Relaxed structures from a DFT study of an adatom of Hf on free-standing monolayer 1T-PtSe2

They can include metastable forms and reference structures, such as a clean host or a free molecule. Learned potentials proposed many of the starting structures, and made any amorphous part.

A slab (HfPt25Se50, charge +2), relaxed in HSE06:
76
Lattice="18.4601 0 0 -9.23 15.9869 0 0 0 19" pbc="T T F"
Se 3.68 4.255 7.732
Se 7.412 4.28 7.721
Se 0.232 4.409 7.677
Se 5.591 7.514 7.73
Se 5.5 1.028 7.794
Se 1.855 7.52 7.757
Se 9.297 7.473 7.827
Se 3.702 10.692 7.818
Se 9.234 1.024 7.855
Se -1.877 7.43 7.9
Se 12.965 7.409 7.934
Se -3.708 10.635 7.888
Se -0.025 10.65 7.856
Se 11.089 10.679 7.899
Se 7.41 10.768 7.904
Se -5.565 13.829 7.902
Se -1.878 13.819 7.86
Se 1.813 13.848 7.917
Se 1.755 0.996 7.979
Se 11.206 4.203 7.95
Se 5.531 13.946 8.053
Se 9.216 13.945 8.072
Se 12.921 0.995 8.155
Se 14.822 4.111 8.227
Se 16.55 1.046 8.312
Pt 5.547 3.211 9.028
Pt 3.732 6.424 9.006
Pt 9.2 3.19 9.107
Pt 1.929 3.25 9.108
Pt 0.059 6.443 9.124
Pt 7.404 6.404 9.058
Pt 1.855 9.6 9.119
Pt 5.554 9.603 9.108
Pt -1.885 15.973 9.129
Pt 11.09 6.373 9.201
Pt -1.854 9.575 9.18
Pt 9.237 9.591 9.164
Pt 12.923 9.569 9.202
Pt -3.707 12.766 9.189
Pt -0.043 12.761 9.184
Pt 3.645 12.756 9.221
Pt -5.531 15.976 9.184
Pt -1.62 3.333 9.304
Pt -3.679 6.37 9.289
Pt -7.376 12.774 9.255
Pt 7.373 12.794 9.308
Pt 1.747 15.943 9.284
Pt 12.857 3.136 9.466
Pt -9.171 15.968 9.503
Pt 5.354 15.889 9.601
Se 5.554 5.34 10.322
Se 3.776 2.165 10.427
Se 7.341 2.156 10.375
Se 9.183 5.315 10.42
Se 1.942 5.382 10.357
Se 3.724 8.504 10.36
Se 7.377 8.497 10.417
Se -1.712 5.424 10.542
Se -3.689 8.526 10.511
Se 0.033 8.549 10.461
Se 11.048 8.505 10.478
Se -5.533 11.69 10.512
Se -1.868 11.698 10.489
Se 1.805 11.684 10.486
Se 5.503 11.668 10.515
Se 9.228 11.677 10.547
Se -3.694 14.921 10.464
Se -0.118 14.884 10.504
Se 10.865 2.115 10.577
Se 12.889 5.347 10.62
Se -7.273 14.879 10.609
Se 3.476 14.758 10.67
Hf 16.41 1.438 10.949
Se 0.378 2.191 10.861
Se 7.4 14.811 10.974
Se 13.936 1.75 11.323

A slab (HfPt25Se50, charge +2, net moment 2 μB), relaxed in HSE06:
76
Lattice="18.4601 0 0 -9.23 15.9869 0 0 0 19" pbc="T T F"
Se 2.054 1.185 7.437
Se 12.716 1.185 7.438
Se 5.567 1.071 7.509
Se 9.202 1.071 7.509
Se 7.385 4.309 7.494
Se -0.047 4.226 7.645
Se 14.816 4.226 7.645
Se 3.667 4.282 7.553
Se 11.102 4.282 7.553
Se -1.845 7.448 7.625
Se 1.822 7.46 7.602
Se 5.535 7.503 7.567
Se 9.234 7.503 7.567
Se 12.948 7.46 7.602
Se -3.687 10.645 7.621
Se -0.004 10.645 7.621
Se -5.552 13.827 7.611
Se -1.846 13.84 7.584
Se 1.861 13.827 7.611
Se 16.615 1.007 7.688
Se 3.687 10.675 7.654
Se 11.082 10.675 7.654
Se 7.385 10.814 7.742
Se 5.594 13.828 7.832
Se 9.175 13.828 7.833
Pt 3.737 0.019 8.846
Pt 11.032 0.019 8.846
Pt 5.556 3.221 8.803
Pt 9.213 3.221 8.803
Pt 0.186 -0.001 8.876
Pt 7.384 0.003 8.853
Pt 14.584 -0.001 8.876
Pt 1.902 3.212 8.87
Pt 12.867 3.212 8.871
Pt -0.003 6.381 8.925
Pt 3.697 6.404 8.87
Pt 7.385 6.418 8.85
Pt 11.072 6.404 8.87
Pt 14.772 6.381 8.925
Pt -5.526 9.58 8.928
Pt -1.845 9.58 8.927
Pt 1.835 9.58 8.928
Pt 5.532 9.606 8.944
Pt 9.237 9.606 8.944
Pt -3.684 12.781 8.908
Pt -0.007 12.782 8.908
Pt 16.615 3.176 9.013
Pt -7.358 12.765 8.998
Pt 3.667 12.765 8.997
Pt 7.385 12.787 9.281
Se 3.756 2.154 10.149
Se 7.384 2.166 10.111
Se 11.014 2.154 10.149
Se 5.556 5.329 10.144
Se 9.214 5.329 10.144
Se 1.872 5.321 10.205
Se 12.897 5.321 10.205
Se -3.69 8.502 10.226
Se -0.001 8.503 10.226
Se 3.696 8.499 10.206
Se 7.385 8.507 10.216
Se 11.073 8.499 10.206
Se -5.495 11.701 10.247
Se -1.845 11.723 10.216
Se 1.804 11.701 10.246
Se -7.306 14.949 10.22
Se -3.679 14.937 10.18
Se -0.012 14.937 10.18
Se 3.615 14.949 10.219
Se -1.845 5.325 10.253
Hf 16.615 0.277 10.447
Se 0.063 2.157 10.384
Se 14.707 2.156 10.384
Se 5.459 11.646 10.367
Se 9.31 11.646 10.367
Se 7.384 14.087 11.563

A slab (HfPt25Se50, charge +2), relaxed in HSE06:
76
Lattice="18.4601 0 0 -9.23 15.9869 0 0 0 19" pbc="T T F"
Se 2.054 1.18 7.438
Se 12.714 1.18 7.438
Se 5.566 1.067 7.509
Se 9.202 1.067 7.509
Se 7.384 4.306 7.493
Se -0.048 4.225 7.643
Se 14.817 4.225 7.643
Se 3.667 4.28 7.551
Se 11.101 4.28 7.551
Se -1.845 7.447 7.624
Se 1.822 7.459 7.602
Se 5.535 7.502 7.568
Se 9.234 7.502 7.567
Se 12.947 7.459 7.602
Se -3.686 10.643 7.622
Se -0.004 10.643 7.623
Se -5.551 13.824 7.613
Se -1.845 13.836 7.586
Se 1.86 13.824 7.613
Se 16.616 1.005 7.692
Se 3.687 10.674 7.656
Se 11.083 10.674 7.655
Se 7.384 10.813 7.744
Se 5.594 13.826 7.835
Se 9.176 13.826 7.835
Pt 3.738 0.016 8.847
Pt 11.03 0.016 8.847
Pt 5.556 3.218 8.801
Pt 9.212 3.218 8.802
Pt 7.384 0.001 8.853
Pt 1.902 3.209 8.867
Pt 12.867 3.209 8.868
Pt -0.002 6.379 8.923
Pt 3.697 6.402 8.869
Pt 7.384 6.416 8.85
Pt 11.072 6.402 8.869
Pt 14.772 6.379 8.923
Pt -5.526 9.578 8.929
Pt -1.845 9.578 8.929
Pt 1.836 9.578 8.93
Pt 5.532 9.605 8.946
Pt 9.237 9.605 8.945
Pt -3.684 12.779 8.91
Pt -0.007 12.779 8.91
Pt -9.046 15.983 8.88
Pt 5.357 15.982 8.879
Pt 16.615 3.176 9.014
Pt -7.357 12.764 8.999
Pt 3.666 12.764 8.999
Pt 7.385 12.786 9.282
Se 3.755 2.152 10.147
Se 7.384 2.164 10.109
Se 11.013 2.152 10.147
Se 5.555 5.326 10.143
Se 9.214 5.326 10.143
Se 1.872 5.319 10.203
Se 12.897 5.319 10.203
Se -3.691 8.5 10.227
Se 0 8.5 10.227
Se 3.697 8.495 10.207
Se 7.385 8.504 10.217
Se 11.073 8.496 10.206
Se -5.494 11.699 10.249
Se -1.845 11.721 10.219
Se 1.804 11.699 10.249
Se -7.305 14.947 10.222
Se -3.679 14.935 10.182
Se -0.012 14.935 10.182
Se 3.615 14.948 10.22
Se -1.845 5.325 10.251
Se 0.065 2.155 10.382
Se 14.704 2.155 10.381
Se 5.459 11.646 10.369
Se 9.311 11.645 10.368
Hf 16.615 0.282 10.454
Se 7.386 14.085 11.562

A slab (HfPt25Se50, charge +1, net moment 1 μB), relaxed in HSE06:
76
Lattice="18.4601 0 0 -9.23 15.9869 0 0 0 19" pbc="T T F"
Se 2.12 1.203 7.387
Se 5.597 1.059 7.548
Se 12.71 1.19 7.468
Se 7.393 4.302 7.533
Se 16.577 1.028 7.644
Se 9.218 1.072 7.555
Se -0.039 4.23 7.63
Se 14.783 4.245 7.633
Se 3.671 4.27 7.573
Se 11.09 4.288 7.587
Se -1.857 7.452 7.621
Se 1.823 7.454 7.611
Se 5.537 7.488 7.587
Se 9.227 7.497 7.595
Se 12.927 7.473 7.619
Se -0.008 10.646 7.63
Se -3.698 10.651 7.628
Se -5.557 13.836 7.629
Se -1.84 13.848 7.612
Se 1.865 13.833 7.643
Se 3.684 10.669 7.676
Se 11.067 10.687 7.675
Se 7.374 10.803 7.765
Se 5.594 13.811 7.848
Se 9.131 13.84 7.868
Pt 0.146 0.059 8.832
Pt 5.558 3.213 8.831
Pt 9.217 3.218 8.848
Pt 3.749 0.017 8.863
Pt 7.401 0.002 8.894
Pt 11.045 0.015 8.89
Pt 1.9 3.206 8.866
Pt 12.867 3.218 8.893
Pt -0.011 6.378 8.92
Pt 3.69 6.391 8.886
Pt 7.381 6.412 8.882
Pt 11.067 6.41 8.9
Pt 14.761 6.39 8.926
Pt -5.538 9.594 8.943
Pt -1.853 9.582 8.93
Pt 1.829 9.573 8.939
Pt -3.688 12.787 8.921
Pt -0.006 12.779 8.929
Pt 5.375 15.982 8.878
Pt 16.595 3.186 8.974
Pt 5.522 9.593 8.966
Pt 9.23 9.608 8.967
Pt -7.376 12.792 9.008
Pt 3.67 12.759 9.021
Pt 7.379 12.766 9.305
Se 3.74 2.148 10.146
Se 7.384 2.161 10.149
Se 11.025 2.152 10.19
Se -1.856 5.325 10.237
Se 1.853 5.329 10.217
Se 5.544 5.326 10.17
Se 9.213 5.332 10.181
Se 12.901 5.33 10.224
Se -3.696 8.512 10.232
Se -0.013 8.499 10.228
Se 3.682 8.49 10.223
Se 7.377 8.505 10.241
Se 11.07 8.51 10.23
Se -1.849 11.719 10.226
Se -3.667 14.925 10.215
Se 0.008 14.919 10.225
Se 3.644 14.941 10.246
Se -7.326 15.002 10.192
Se 14.722 2.135 10.338
Se -5.506 11.721 10.253
Se 1.8 11.691 10.265
Hf 16.666 0.174 10.434
Se 0.008 2.181 10.356
Se 5.443 11.627 10.397
Se 9.314 11.649 10.383
Se 7.414 14.021 11.613

A slab (HfPt25Se50, charge -1, net moment 1 μB), relaxed in r2SCAN+rVV10:
76
Lattice="18.4222 0 0 -9.2111 15.9541 0 0 0 19" pbc="T T F"
Se 12.598 1.218 7.844
Se 7.322 4.3 7.835
Se 0.281 4.418 7.791
Se 5.503 1.082 7.877
Se 9.153 1.057 7.882
Se 3.65 4.246 7.907
Se 11.097 4.255 7.94
Se 9.22 7.445 7.89
Se 12.901 7.411 7.942
Se 1.851 7.495 7.903
Se 5.551 7.511 7.884
Se -3.683 10.613 7.916
Se 0.009 10.634 7.918
Se 11.068 10.625 7.945
Se 3.717 10.662 7.945
Se -5.538 13.812 7.946
Se -1.857 13.819 7.901
Se -1.847 7.418 7.952
Se 7.366 10.736 8.019
Se 9.217 13.695 8.023
Se 1.85 13.828 7.957
Se 1.765 1.067 8.062
Se 14.765 4.133 8.164
Se 5.605 13.925 8.193
Se 16.565 1.049 8.314
Pt 7.327 0 9.215
Pt 5.515 3.209 9.204
Pt 9.157 3.203 9.172
Pt 3.701 6.416 9.193
Pt 7.363 6.4 9.206
Pt -1.836 9.565 9.246
Pt -3.677 12.745 9.243
Pt -0.016 12.759 9.243
Pt 10.962 0.001 9.277
Pt 1.887 3.233 9.312
Pt 0.033 6.419 9.263
Pt 11.045 6.378 9.257
Pt 14.739 6.372 9.311
Pt -5.511 9.545 9.257
Pt 1.856 9.598 9.252
Pt 5.538 9.599 9.285
Pt 9.226 9.561 9.255
Pt -7.328 12.719 9.321
Pt 3.669 12.766 9.324
Pt -5.504 15.947 9.264
Pt 12.797 3.188 9.401
Pt 14.486 0.021 9.49
Pt -1.747 3.307 9.46
Pt 7.417 12.758 9.482
Pt -9.081 15.856 9.514
Se 7.346 2.136 10.516
Se 5.526 5.337 10.524
Se 9.175 5.308 10.532
Se 3.739 2.115 10.602
Se 10.872 2.132 10.588
Se -1.796 5.42 10.64
Se 1.905 5.391 10.565
Se -3.668 8.519 10.59
Se 0.01 8.545 10.593
Se 3.691 8.51 10.559
Se 7.385 8.497 10.578
Se 11.058 8.5 10.58
Se -5.471 11.657 10.605
Se -1.843 11.691 10.564
Se 1.804 11.708 10.601
Se -3.675 14.866 10.574
Se -0.084 14.87 10.587
Se 12.87 5.361 10.661
Se 9.293 11.604 10.676
Se 5.491 11.689 10.693
Se -7.211 14.819 10.679
Se 3.497 14.847 10.674
Hf 16.409 1.08 10.884
Se 0.105 2.597 11.026
Se 13.966 1.839 11.198
Se 7.985 14.552 11.209

A slab (HfPt25Se50, charge -1, net moment 1 μB), relaxed in r2SCAN+rVV10:
76
Lattice="18.4222 0 0 -9.2111 15.9541 0 0 0 19" pbc="T T F"
Se 12.626 1.213 7.637
Se 14.474 4.415 7.637
Se 10.95 4.316 7.688
Se 9.145 1.059 7.782
Se 7.269 4.317 7.775
Se 9.108 7.503 7.775
Se 12.868 7.507 7.783
Se 5.499 1.063 7.899
Se -1.809 7.414 7.917
Se 5.439 7.497 7.929
Se -3.662 10.63 7.89
Se 0.027 10.621 7.92
Se 11.042 10.663 7.899
Se -1.825 13.812 7.889
Se 1.887 13.815 7.916
Se 3.611 4.259 7.973
Se 1.807 7.415 8.001
Se 3.694 10.683 8.001
Se 7.33 10.71 7.977
Se -5.501 13.813 7.991
Se 1.84 1.023 8.177
Se -0.04 4.112 8.232
Se 5.629 13.934 8.231
Se 9.247 13.851 8.176
Se 16.698 0.997 8.328
Pt 12.715 3.296 9.022
Pt 11.009 0.039 9.143
Pt 9.144 3.229 9.051
Pt 10.988 6.423 9.051
Pt 14.683 6.402 9.144
Pt 7.375 0.002 9.186
Pt 5.518 3.202 9.205
Pt 7.317 6.413 9.159
Pt -5.524 9.568 9.187
Pt -1.83 9.555 9.226
Pt 9.199 9.577 9.205
Pt 0.022 12.763 9.225
Pt -0.026 6.359 9.342
Pt 3.648 6.376 9.309
Pt 1.841 9.574 9.287
Pt 5.515 9.61 9.308
Pt -3.633 12.735 9.251
Pt 3.692 12.799 9.342
Pt 14.608 0.103 9.389
Pt 16.426 3.252 9.389
Pt -7.292 12.703 9.356
Pt -5.434 15.92 9.355
Pt 1.877 3.149 9.503
Pt 7.422 12.756 9.504
Pt -8.952 15.806 9.679
Se 10.946 2.186 10.405
Se 9.184 5.335 10.397
Se 12.791 5.383 10.404
Se 7.391 2.151 10.465
Se 5.544 5.317 10.549
Se -3.696 8.499 10.522
Se 7.38 8.497 10.549
Se 11.044 8.48 10.465
Se 0.003 14.908 10.521
Se 14.386 2.329 10.648
Se -1.983 5.377 10.584
Se -0.017 8.52 10.595
Se 3.68 8.514 10.622
Se -5.428 11.626 10.608
Se -1.802 11.678 10.555
Se 1.825 11.711 10.594
Se -3.57 14.844 10.607
Se 3.563 14.984 10.584
Se 3.84 2.111 10.671
Se 1.836 5.341 10.709
Se 9.304 11.575 10.672
Se 5.503 11.698 10.712
Se -7.078 14.725 10.806
Hf 16.592 1.058 10.95
Se 8.004 14.539 11.349
Se 0.619 1.746 11.363

A slab (HfPt25Se50, charge -1, net moment 3 μB), relaxed in r2SCAN+rVV10:
76
Lattice="18.4222 0 0 -9.2111 15.9541 0 0 0 19" pbc="T T F"
Se 10.969 4.298 7.641
Se 0.283 4.403 7.631
Se 5.497 1.078 7.707
Se 9.201 1.056 7.698
Se 3.648 4.224 7.728
Se 7.324 4.275 7.651
Se -1.834 7.422 7.74
Se 9.214 7.448 7.668
Se 12.905 7.404 7.709
Se 1.853 7.486 7.69
Se 5.559 7.496 7.661
Se -3.685 10.621 7.698
Se 0.006 10.636 7.709
Se 11.057 10.633 7.718
Se 3.711 10.655 7.721
Se -5.545 13.829 7.748
Se -1.853 13.82 7.697
Se 12.817 1.105 7.83
Se 7.359 10.731 7.785
Se 9.2 13.721 7.822
Se 1.847 13.82 7.764
Se 1.749 1.069 7.933
Se 14.819 4.118 7.97
Se 5.564 13.932 7.986
Se 16.549 1.042 8.26
Pt 7.348 -0.001 9.017
Pt 5.519 3.201 9.032
Pt 9.176 3.198 8.987
Pt 3.708 6.412 8.983
Pt 7.371 6.392 8.994
Pt 11.049 6.366 9.021
Pt 12.904 9.546 9.025
Pt -1.841 9.569 9.033
Pt 1.853 9.592 9.035
Pt 9.219 9.565 9.03
Pt -3.683 12.749 9.033
Pt -0.021 12.756 9.045
Pt -3.68 6.375 9.089
Pt 0.035 6.424 9.069
Pt 5.537 9.589 9.056
Pt -7.343 12.725 9.106
Pt 3.655 12.745 9.125
Pt -5.507 15.948 9.097
Pt 1.781 15.947 9.101
Pt 1.896 3.244 9.166
Pt 12.861 3.168 9.164
Pt 7.392 12.756 9.243
Pt -1.732 3.329 9.339
Pt -9.097 15.851 9.37
Pt 5.307 15.898 9.457
Se 7.365 2.126 10.34
Se 5.534 5.342 10.325
Se 9.189 5.311 10.322
Se 3.696 8.51 10.337
Se 11.057 8.488 10.343
Se 3.746 2.111 10.449
Se 10.936 2.153 10.381
Se 12.87 5.325 10.396
Se 1.921 5.421 10.379
Se -3.684 8.523 10.363
Se 7.385 8.495 10.353
Se 0.007 8.555 10.383
Se 9.27 11.614 10.449
Se -5.486 11.655 10.379
Se -1.854 11.69 10.357
Se 1.793 11.686 10.399
Se -3.656 14.868 10.368
Se -0.076 14.872 10.383
Se -1.807 5.471 10.46
Se 5.49 11.668 10.472
Se -7.215 14.805 10.503
Se 3.464 14.779 10.544
Hf 16.499 1.189 10.859
Se 0.143 2.735 10.958
Se 7.845 14.589 10.986
Se 14.09 1.619 11.369

A slab (HfPt25Se50, charge -1, net moment 5 μB), relaxed in r2SCAN+rVV10:
76
Lattice="18.4222 0 0 -9.2111 15.9541 0 0 0 19" pbc="T T F"
Se 3.756 4.32 7.639
Se 7.33 4.283 7.644
Se 10.969 4.31 7.629
Se 5.486 1.083 7.689
Se 9.207 1.066 7.681
Se 1.832 7.45 7.718
Se 12.899 7.414 7.709
Se 5.541 7.51 7.688
Se 9.201 7.452 7.667
Se -3.685 10.625 7.704
Se 0.002 10.634 7.713
Se 11.047 10.636 7.727
Se -1.849 13.821 7.689
Se 12.841 1.117 7.834
Se -1.843 7.432 7.761
Se 3.711 10.658 7.758
Se 7.346 10.744 7.824
Se -5.552 13.82 7.751
Se 1.863 13.82 7.767
Se 0.051 4.263 7.854
Se 9.186 13.721 7.878
Se 1.7 1.04 7.971
Se 14.84 4.146 7.994
Se 5.579 13.934 8.054
Se 16.556 1.069 8.421
Pt 7.35 0.008 8.997
Pt 5.513 3.209 9.008
Pt 9.176 3.206 8.975
Pt 3.697 6.404 9.008
Pt 7.361 6.393 8.999
Pt 11.04 6.374 9.016
Pt -1.843 9.579 9.047
Pt 1.842 9.578 9.046
Pt 9.213 9.559 9.041
Pt 12.899 9.555 9.029
Pt -3.68 12.756 9.033
Pt -0.016 12.762 9.041
Pt 11 0.004 9.09
Pt -3.692 6.4 9.109
Pt 0.013 6.412 9.11
Pt 5.529 9.591 9.096
Pt -7.34 12.721 9.128
Pt -5.51 15.95 9.09
Pt 1.836 3.204 9.163
Pt 12.878 3.182 9.163
Pt 3.655 12.748 9.158
Pt 7.397 12.74 9.312
Pt -1.798 3.364 9.51
Pt -9.085 15.828 9.466
Pt 5.31 15.908 9.501
Se 7.352 2.131 10.321
Se 5.531 5.333 10.327
Se 9.185 5.312 10.315
Se 11.055 8.487 10.347
Se 3.715 2.139 10.397
Se 10.947 2.163 10.367
Se 12.854 5.338 10.401
Se 1.911 5.37 10.387
Se -3.695 8.546 10.378
Se 3.678 8.504 10.373
Se 7.383 8.489 10.372
Se 0.005 8.555 10.391
Se -5.476 11.658 10.387
Se -1.849 11.705 10.361
Se 1.786 11.674 10.398
Se -3.647 14.882 10.355
Se -0.069 14.888 10.364
Se -1.85 5.543 10.544
Se 9.288 11.584 10.481
Se 5.477 11.665 10.528
Se -7.171 14.794 10.531
Se 3.453 14.791 10.561
Hf 16.552 1.045 11.04
Se 7.933 14.487 11.124
Se 14.162 1.713 11.331
Se -0.107 2.785 11.371

A slab (HfPt25Se50, charge -1, net moment 1 μB), relaxed in r2SCAN+rVV10:
76
Lattice="18.4222 0 0 -9.2111 15.9541 0 0 0 19" pbc="T T F"
Se 2.102 1.19 7.334
Se 12.653 1.181 7.339
Se 10.991 4.313 7.442
Se 5.568 1.053 7.495
Se 9.179 1.051 7.494
Se -0.019 4.224 7.54
Se 14.77 4.215 7.544
Se 3.723 4.299 7.468
Se 7.368 4.291 7.462
Se -1.837 7.431 7.531
Se 1.841 7.447 7.535
Se 12.905 7.442 7.527
Se 5.54 7.477 7.521
Se 9.197 7.479 7.516
Se -3.682 10.622 7.542
Se 0.007 10.623 7.547
Se -1.837 13.819 7.54
Se 16.583 1.037 7.572
Se 3.698 10.657 7.622
Se 11.045 10.654 7.614
Se -5.553 13.8 7.569
Se 1.878 13.798 7.576
Se 7.37 10.776 7.72
Se 5.629 13.795 7.833
Se 9.113 13.789 7.827
Pt 0.126 0.039 8.818
Pt 3.727 0.004 8.831
Pt 11.02 0.005 8.834
Pt 14.623 0.043 8.829
Pt 1.913 3.205 8.792
Pt 5.536 3.199 8.794
Pt 9.207 3.2 8.788
Pt 12.829 3.205 8.775
Pt 3.695 6.384 8.838
Pt 7.371 6.39 8.836
Pt 11.047 6.384 8.827
Pt 14.74 6.36 8.85
Pt -1.833 3.186 8.914
Pt 0.004 6.363 8.854
Pt -5.516 9.559 8.88
Pt -1.839 9.556 8.863
Pt 1.838 9.561 8.888
Pt 5.52 9.573 8.935
Pt 9.223 9.573 8.931
Pt -3.678 12.751 8.867
Pt 0.001 12.752 8.872
Pt -1.838 15.952 8.852
Pt -7.357 12.751 8.979
Pt 3.681 12.754 8.988
Pt 7.373 12.712 9.295
Se 3.728 2.131 10.132
Se 7.373 2.144 10.13
Se 11.018 2.139 10.121
Se 5.535 5.309 10.145
Se 9.21 5.31 10.138
Se 12.879 5.295 10.148
Se -1.84 5.324 10.19
Se 1.86 5.303 10.164
Se -3.676 8.483 10.183
Se -0.005 8.485 10.188
Se 3.674 8.476 10.207
Se 7.373 8.477 10.224
Se 11.072 8.474 10.2
Se -5.477 11.676 10.226
Se -1.84 11.686 10.187
Se 1.799 11.678 10.234
Se -3.675 14.874 10.201
Se -0.003 14.876 10.205
Se -7.318 14.952 10.196
Se 3.642 14.958 10.203
Se -0.013 2.138 10.321
Hf 16.59 0.067 10.408
Se 14.81 2.127 10.364
Se 5.423 11.596 10.397
Se 9.326 11.596 10.393
Se 7.369 13.917 11.666

A slab (HfPt25Se50, charge -1, net moment 1 μB), relaxed in HSE06:
76
Lattice="18.4601 0 0 -9.23 15.9869 0 0 0 19" pbc="T T F"
Se 2.12 1.215 7.326
Se 12.713 1.159 7.342
Se 10.92 4.374 7.347
Se 7.349 4.315 7.435
Se 5.58 1.066 7.476
Se 9.199 1.057 7.465
Se 3.679 4.297 7.501
Se -1.836 7.447 7.531
Se 1.838 7.473 7.548
Se 5.525 7.506 7.52
Se 9.193 7.519 7.492
Se 12.935 7.455 7.504
Se -3.688 10.644 7.528
Se -1.837 13.848 7.526
Se 16.615 1.034 7.622
Se -0.018 4.244 7.554
Se 14.82 4.201 7.564
Se 0.008 10.648 7.551
Se 3.698 10.695 7.639
Se 11.061 10.678 7.6
Se -5.566 13.833 7.555
Se 1.885 13.825 7.584
Se 7.371 10.813 7.726
Se 9.122 13.811 7.84
Se 5.638 13.844 7.874
Pt 9.2 3.223 8.719
Pt 12.837 3.224 8.69
Pt 0.145 0.036 8.8
Pt 3.744 0.011 8.795
Pt 7.39 0.004 8.808
Pt 11.038 0.015 8.799
Pt 1.908 3.216 8.803
Pt 5.547 3.214 8.762
Pt -0.003 6.386 8.847
Pt 3.691 6.406 8.828
Pt 7.373 6.416 8.793
Pt 11.052 6.406 8.763
Pt 14.767 6.368 8.817
Pt -5.53 9.576 8.837
Pt -1.848 9.579 8.837
Pt -3.685 12.779 8.829
Pt -0.003 12.784 8.849
Pt 14.659 0.063 8.873
Pt -1.816 3.181 8.932
Pt 1.836 9.591 8.879
Pt 5.523 9.602 8.921
Pt 9.236 9.599 8.9
Pt -7.37 12.775 8.95
Pt 3.683 12.794 8.99
Pt 7.386 12.736 9.3
Se 11.035 2.18 10.013
Se 3.741 2.136 10.088
Se 7.387 2.154 10.064
Se 5.547 5.327 10.097
Se 9.219 5.33 10.055
Se 12.882 5.297 10.053
Se -3.694 8.501 10.125
Se 11.093 8.491 10.135
Se -1.853 11.715 10.136
Se -3.675 14.906 10.139
Se -0.016 14.917 10.15
Se -7.31 14.976 10.144
Se 0.07 2.152 10.246
Se -1.852 5.34 10.157
Se 1.857 5.335 10.152
Se -0.016 8.511 10.153
Se 3.679 8.503 10.174
Se 7.386 8.497 10.174
Se -5.485 11.695 10.165
Se 1.792 11.711 10.202
Se 3.624 15.005 10.179
Hf 16.662 0.029 10.431
Se 5.434 11.622 10.37
Se 9.353 11.617 10.351
Se 14.977 2.073 10.471
Se 7.375 13.903 11.674

A slab (HfPt25Se50, charge -2), relaxed in r2SCAN+rVV10:
76
Lattice="18.4222 0 0 -9.2111 15.9541 0 0 0 19" pbc="T T F"
Se 12.598 1.233 7.843
Se 0.295 4.436 7.843
Se 9.218 13.482 7.841
Se 5.497 1.09 7.935
Se 9.161 1.059 7.923
Se 7.323 4.27 7.889
Se 9.224 7.403 7.889
Se 12.891 7.412 7.933
Se 1.862 7.498 7.923
Se 5.561 7.482 7.89
Se -3.682 10.623 7.917
Se 11.086 10.599 7.923
Se 0.015 10.65 7.917
Se 3.721 10.654 7.935
Se -1.857 13.838 7.918
Se 3.641 4.227 7.972
Se 11.102 4.236 7.97
Se -1.838 7.434 7.956
Se 7.364 10.691 7.971
Se -5.542 13.835 7.958
Se 1.855 13.842 7.957
Se 1.726 1.097 8.153
Se 14.772 4.142 8.151
Se 5.613 13.916 8.151
Se 16.587 1.069 8.299
Pt 9.172 3.193 9.222
Pt 3.704 6.42 9.223
Pt 7.369 6.385 9.228
Pt 9.232 9.541 9.223
Pt -1.832 9.584 9.248
Pt -3.683 12.756 9.249
Pt -0.009 12.772 9.248
Pt 3.684 -0.001 9.307
Pt 7.329 0.003 9.255
Pt 10.986 0.005 9.291
Pt 5.513 3.203 9.271
Pt -3.68 6.387 9.304
Pt 0.036 6.445 9.29
Pt 11.054 6.369 9.269
Pt -5.505 9.541 9.255
Pt 1.863 9.613 9.255
Pt 5.542 9.583 9.271
Pt -7.335 12.706 9.291
Pt 3.683 12.77 9.305
Pt 12.831 3.184 9.411
Pt 1.865 3.257 9.413
Pt 7.413 12.714 9.413
Pt 14.556 0.012 9.478
Pt -1.741 3.351 9.48
Pt 9.299 15.795 9.484
Se 7.36 2.127 10.574
Se 10.92 2.126 10.619
Se 5.527 5.348 10.566
Se 9.19 5.308 10.565
Se 1.904 5.441 10.621
Se -3.652 8.527 10.599
Se 3.686 8.523 10.575
Se 7.392 8.499 10.565
Se 11.063 8.505 10.574
Se 0.012 8.579 10.606
Se 9.284 11.588 10.621
Se -5.474 11.659 10.607
Se -1.841 11.704 10.567
Se 1.815 11.724 10.599
Se -3.686 14.86 10.6
Se -0.062 14.872 10.606
Se 3.722 2.113 10.668
Se 12.894 5.364 10.666
Se -1.806 5.46 10.655
Se 5.493 11.679 10.667
Se -7.266 14.793 10.657
Se 3.551 14.858 10.654
Hf 16.581 1.066 10.859
Se 14.091 1.833 11.152
Se 0.064 2.845 11.159
Se 7.955 14.48 11.155
